Relaxed point defects in SnBa2O4 (I4/mmm)

Each is one defect in a periodic cell, named by the atoms that it adds and removes. Nearby atoms may have rearranged, and its site needn't be the most stable one. Unless it was free, the lattice is the bulk crystal's, which may come from another functional.

Sn in place of one Ba atom (Ba17O36Sn10, charge +1, atomic moments summing to 0.8 μB), loosely relaxed in r2SCAN:
63
Lattice="-6.2381 -6.2381 -6.6563 -6.2381 6.2381 -6.6563 6.2381 -6.2381 -6.6563" pbc="T T T"
O -3.975 -3.976 -15.381
Ba -2.069 -6.238 -15.254
Ba -6.239 -2.069 -15.254
Ba -2.077 -2.077 -15.267
O -4.313 -6.238 -13.62
O -6.238 -4.316 -13.62
Sn -4.136 -4.136 -13.357
Sn 0 -8.314 -13.264
Sn 0 -4.162 -13.264
Sn -8.314 0 -13.264
Sn -4.163 0 -13.264
O 0 -10.447 -13.188
O -2.073 -8.29 -13.227
O -2.073 -4.186 -13.227
O -8.289 -2.073 -13.228
O -4.187 -2.073 -13.228
O 0 -2.029 -13.19
O -10.446 0 -13.188
O -2.03 0 -13.188
Ba -2.089 -6.238 -11.332
O -4.262 -4.26 -11.313
Ba -6.238 -2.087 -11.332
Ba -2.053 -2.053 -11.281
O 0 -8.286 -11.209
O 0 -4.189 -11.209
O -8.287 0.001 -11.209
O -4.19 0.001 -11.21
O 0.001 -0.002 -10.487
O -2.152 -6.239 -8.667
O 2.151 -6.239 -8.668
O -2.263 -2.262 -8.725
O 2.263 -2.262 -8.725
O -6.239 -2.152 -8.667
O -6.238 2.15 -8.667
O -2.263 2.262 -8.725
Ba -4.16 -4.161 -8.611
Ba -0.001 -4.169 -8.599
Ba 4.16 -4.161 -8.611
Ba -4.17 0 -8.598
Ba -4.161 4.16 -8.611
Sn 0 0 -8.299
O 0 -1.921 -6.965
O -1.925 0 -6.964
O 0 -6.238 -6.664
Sn -2.102 -2.102 -6.701
Sn 2.102 -2.102 -6.701
O -6.239 0 -6.662
Sn -2.102 2.102 -6.701
O -2.051 -4.164 -6.571
O 2.05 -4.164 -6.572
O -4.165 -2.052 -6.571
O -4.165 2.051 -6.571
Ba 0 -4.149 -4.676
O -1.977 -1.977 -4.657
O 1.977 -1.977 -4.658
Ba -4.15 0 -4.676
Ba 0 0 -4.732
O -1.977 1.978 -4.657
Ba -4.186 -4.185 -4.624
Ba 4.185 -4.185 -4.624
Ba -4.186 4.185 -4.624
O 0 0.001 -2.105
Sn 0 0 -0.099
